Relaxed structures from a DFT study of As on N's site next to B on Ga's site in GaN (P63mc)

They can include metastable forms, forms that only their symmetry keeps from distorting, and reference structures, such as a clean host or a free molecule. Many lattices were held, and may come from another functional. Learned potentials proposed many of the starting structures, and made any amorphous part.

A supercell with the defect (1 As, 1 B, 77 Ga and 77 N atoms), relaxed in r2SCAN:
156
Lattice="11.1438 -2.7574 5.1846 -1.592 -8.2721 10.3692 6.3679 -5.5148 -10.3692" pbc="T T T"
N 7.955 -6.442 -8.427
Ga 6.355 -7.359 -7.798
N 6.348 -7.365 -5.851
N 9.57 -7.356 -5.837
N 12.727 -7.339 -5.797
N 4.748 -4.604 -5.849
Ga 6.367 -9.198 -5.188
Ga 9.559 -9.187 -5.178
Ga 7.955 -6.465 -5.247
Ga 4.77 -6.436 -5.19
Ga 11.137 -6.417 -5.159
N 15.911 -9.197 -3.255
N 7.957 -6.481 -3.311
N 6.327 -3.663 -3.31
N 6.374 -9.193 -3.236
N 9.565 -9.195 -3.228
N 12.741 -9.183 -3.244
N 4.779 -6.433 -3.234
N 11.128 -6.398 -3.192
N 3.179 -3.675 -3.235
Ga 7.961 -4.598 -2.865
Ga 4.781 -10.103 -2.592
Ga 7.969 -10.106 -2.591
Ga 11.16 -10.118 -2.598
Ga 14.323 -10.111 -2.596
Ga 6.373 -7.354 -2.603
Ga 9.543 -7.356 -2.588
Ga 15.904 -7.361 -2.613
Ga 12.723 -7.341 -2.592
Ga 4.774 -4.592 -2.601
N 6.37 -12.865 -0.634
N 11.181 -10.153 -0.646
N 4.76 -10.127 -0.641
N 7.964 -10.112 -0.637
N 14.319 -10.109 -0.64
N 6.343 -7.403 -0.645
N 9.592 -7.433 -0.637
N 3.185 -7.35 -0.638
N 12.697 -7.309 -0.634
N 4.72 -4.593 -0.643
As 8.16 -4.49 -0.597
N 3.179 -1.836 -0.636
N 11.033 -4.414 -0.519
Ga 4.764 -11.962 -0.013
Ga 11.181 -11.988 -0.005
Ga 14.332 -11.957 0.001
Ga 7.959 -11.944 0.002
Ga 9.594 -9.251 0.002
Ga 6.349 -9.229 -0.001
Ga 12.73 -9.171 -0.002
Ga 4.781 -6.432 0.005
Ga 11.091 -6.366 0.012
Ga 14.312 -6.428 -0.002
Ga 3.141 -3.677 0.001
Ga 1.581 -0.92 -0.015
Ga 7.971 -6.656 0.085
Ga 6.19 -3.569 0.083
N 9.643 -3.629 1.737
N 9.549 -14.7 1.949
N 4.764 -11.953 1.943
N 11.159 -11.958 1.946
N 6.363 -9.198 1.948
N 7.96 -11.948 1.953
N 14.332 -11.947 1.955
N 3.176 -9.19 1.952
N 9.568 -9.208 1.953
N 12.736 -9.188 1.953
N 7.964 -6.489 2.021
N 1.596 -6.431 1.952
N 4.782 -6.436 1.961
N 11.135 -6.427 1.959
N 3.179 -3.681 1.954
N 6.33 -3.651 2.02
Ga 7.996 -4.58 2.48
Ga 6.362 -12.872 2.572
Ga 9.561 -12.866 2.579
Ga 12.745 -12.876 2.593
Ga 4.769 -10.11 2.582
Ga 7.962 -10.103 2.579
Ga 11.154 -10.124 2.601
Ga 14.329 -10.107 2.592
Ga 3.184 -7.353 2.594
Ga 6.353 -7.372 2.63
Ga 9.571 -7.378 2.623
Ga 12.731 -7.348 2.585
Ga 1.587 -4.593 2.594
Ga 4.76 -4.605 2.625
Ga 11.157 -4.575 2.552
Ga 3.188 -1.84 2.581
Ga 6.36 -1.815 2.626
N 14.324 -15.639 4.514
N 6.362 -12.871 4.528
N 9.569 -12.873 4.523
N 12.735 -12.867 4.549
N 1.581 -10.104 4.547
N 4.776 -10.097 4.532
N 7.963 -10.094 4.523
N 3.195 -7.351 4.547
N 12.712 -7.356 4.538
N 1.6 -4.584 4.545
N 7.975 -4.591 4.472
N 11.135 -4.592 4.514
N 11.143 -10.119 4.558
N 6.366 -7.369 4.576
N 9.555 -7.369 4.567
N 4.777 -4.607 4.57
Ga 4.744 -11.941 5.123
Ga 7.984 -11.935 5.11
Ga 12.74 -14.707 5.179
Ga 11.142 -11.956 5.203
Ga 14.324 -11.946 5.183
Ga 3.182 -9.188 5.185
Ga 6.377 -9.21 5.21
Ga 9.549 -9.203 5.209
Ga 12.734 -9.191 5.184
Ga 1.617 -6.419 5.19
Ga 4.783 -6.444 5.204
Ga 7.963 -6.426 5.162
Ga 11.134 -6.43 5.176
Ga 6.383 -3.678 5.161
Ga 9.545 -3.683 5.163
N 7.996 -11.932 7.03
N 12.729 -14.703 7.131
N 3.195 -9.189 7.136
N 1.61 -6.427 7.141
N 7.96 -6.432 7.125
N 11.139 -6.439 7.129
N 11.129 -11.952 7.165
N 6.398 -9.23 7.177
N 9.543 -9.207 7.169
N 4.795 -6.45 7.153
Ga 12.728 -12.868 7.779
Ga 9.509 -12.823 7.835
Ga 7.98 -10.177 7.838
Ga 1.607 -10.111 7.779
Ga 4.777 -10.123 7.779
Ga 11.154 -10.106 7.786
Ga 3.194 -7.353 7.781
Ga 6.387 -7.378 7.783
Ga 9.547 -7.357 7.772
Ga 0.021 -7.342 7.785
N 11.184 -10.088 9.735
N 4.738 -10.05 9.73
N 6.409 -7.424 9.738
N 9.551 -7.367 9.728
N 3.183 -7.329 9.73
N 8.066 -10.308 9.851
Ga 11.155 -11.913 10.388
Ga 6.411 -9.282 10.385
Ga 3.16 -9.151 10.37
Ga 9.589 -9.202 10.386
B 8.212 -11.81 10.47
N 11.176 -11.935 12.335
N 6.374 -9.205 12.333
N 9.579 -9.176 12.332
Ga 7.986 -10.116 12.922

A supercell with the defect (1 B, 77 Ga and 78 N atoms), relaxed in r2SCAN:
156
Lattice="11.1438 -2.7574 5.1846 -1.592 -8.2721 10.3692 6.3679 -5.5148 -10.3692" pbc="T T T"
N 7.977 -6.443 -8.466
Ga 6.377 -7.348 -7.795
N 9.553 -7.351 -5.831
N 12.73 -7.353 -5.838
N 6.366 -7.343 -5.834
N 4.756 -4.577 -5.802
Ga 6.369 -9.185 -5.194
Ga 4.772 -6.422 -5.184
Ga 7.959 -6.432 -5.187
Ga 11.146 -6.432 -5.183
N 6.363 -9.176 -3.237
N 9.55 -9.193 -3.235
N 12.725 -9.201 -3.23
N 15.919 -9.188 -3.228
N 4.757 -6.38 -3.228
N 7.957 -6.432 -3.233
N 11.146 -6.432 -3.224
N 6.37 -3.678 -3.235
N 3.185 -3.406 -3.142
Ga 4.79 -10.129 -2.597
Ga 7.953 -10.104 -2.594
Ga 11.129 -10.132 -2.594
Ga 14.325 -10.114 -2.593
Ga 9.55 -7.353 -2.594
Ga 12.739 -7.355 -2.581
Ga 6.352 -7.329 -2.594
Ga 15.91 -7.347 -2.581
Ga 7.958 -4.593 -2.59
Ga 4.749 -4.52 -2.591
N 3.186 -1.836 -0.915
N 6.373 -12.868 -0.641
N 4.78 -10.115 -0.642
N 7.959 -10.103 -0.64
N 11.149 -10.107 -0.638
N 14.329 -10.111 -0.638
N 3.184 -7.351 -0.639
N 9.556 -7.35 -0.64
N 6.364 -7.347 -0.638
N 12.755 -7.338 -0.616
N 4.781 -4.588 -0.641
N 7.972 -4.594 -0.635
N 11.171 -4.587 -0.615
Ga 3.188 -3.636 -0.072
Ga 1.628 -0.937 -0.072
Ga 4.779 -11.953 0.001
Ga 11.143 -11.95 -0.004
Ga 14.331 -11.951 -0.001
Ga 7.96 -11.942 -0.002
Ga 3.187 -9.192 -0.007
Ga 6.364 -9.188 0.003
Ga 9.554 -9.189 0.001
Ga 12.743 -9.181 0.004
Ga 4.771 -6.426 0
Ga 7.961 -6.433 0.001
Ga 11.147 -6.434 0.004
Ga 6.377 -3.678 0
Ga 14.327 -6.38 0.052
N 9.543 -14.711 1.9
N 7.961 -11.943 1.949
N 3.183 -9.193 1.946
N 3.19 -3.657 1.903
N 4.772 -11.949 1.96
N 11.153 -11.935 1.951
N 14.34 -11.949 1.955
N 6.363 -9.19 1.96
N 9.554 -9.188 1.954
N 12.759 -9.141 1.959
N 1.588 -6.436 1.961
N 4.768 -6.434 1.957
N 7.964 -6.433 1.955
N 11.146 -6.435 1.953
N 6.389 -3.681 1.952
N 9.612 -3.686 1.96
Ga 6.371 -12.876 2.573
Ga 9.555 -12.87 2.57
Ga 12.742 -12.867 2.588
Ga 4.766 -10.107 2.605
Ga 7.96 -10.107 2.596
Ga 11.159 -10.087 2.589
Ga 14.332 -10.099 2.592
Ga 3.179 -7.363 2.604
Ga 6.367 -7.348 2.594
Ga 9.557 -7.35 2.596
Ga 12.767 -7.278 2.597
Ga 1.601 -4.587 2.571
Ga 4.776 -4.588 2.575
Ga 7.992 -4.594 2.593
Ga 11.227 -4.609 2.597
Ga 3.188 -1.834 2.583
Ga 6.364 -1.836 2.571
N 14.33 -15.625 4.545
N 6.366 -12.87 4.532
N 9.552 -12.871 4.53
N 12.737 -12.868 4.542
N 1.591 -10.111 4.507
N 11.145 -10.103 4.544
N 6.364 -7.353 4.549
N 9.55 -7.354 4.549
N 12.738 -7.347 4.546
N 1.595 -4.592 4.532
N 4.771 -4.6 4.536
N 7.965 -4.594 4.548
N 11.15 -4.599 4.545
N 4.75 -10.103 4.57
N 7.951 -10.109 4.552
N 3.175 -7.378 4.568
Ga 12.732 -14.71 5.176
Ga 4.777 -11.951 5.183
Ga 7.961 -11.954 5.179
Ga 11.142 -11.947 5.173
Ga 3.134 -9.218 5.237
Ga 6.351 -9.191 5.191
Ga 9.548 -9.193 5.19
Ga 12.738 -9.186 5.186
Ga 1.589 -6.43 5.182
Ga 4.765 -6.443 5.185
Ga 7.956 -6.434 5.186
Ga 11.143 -6.436 5.185
Ga 3.184 -3.676 5.18
Ga 6.365 -3.678 5.178
Ga 9.56 -3.675 5.185
N 12.73 -14.712 7.128
N 7.961 -11.953 7.138
N 11.14 -11.947 7.126
N 6.309 -9.202 7.145
N 9.536 -9.198 7.146
N 4.737 -6.476 7.142
N 1.587 -6.426 7.133
N 7.947 -6.442 7.141
N 11.138 -6.436 7.137
N 0.236 -9.325 7.228
N 2.948 -9.325 7.227
Ga 9.559 -12.862 7.789
Ga 12.732 -12.87 7.756
B 1.593 -10.107 7.777
Ga 4.694 -10.124 7.779
Ga 7.93 -10.112 7.775
Ga 11.136 -10.119 7.788
Ga 0.05 -7.412 7.78
Ga 3.129 -7.411 7.777
Ga 6.35 -7.362 7.779
Ga 9.546 -7.356 7.779
N 4.772 -10.114 9.727
N 7.957 -10.112 9.73
N 3.18 -7.351 9.726
N 6.368 -7.353 9.731
N 9.555 -7.36 9.734
N 11.148 -10.134 9.752
Ga 3.152 -9.208 10.296
Ga 11.193 -11.975 10.423
Ga 7.977 -11.949 10.375
Ga 6.363 -9.193 10.365
Ga 9.556 -9.203 10.372
N 6.378 -9.195 12.32
N 9.588 -9.232 12.327
Ga 7.975 -10.118 12.962
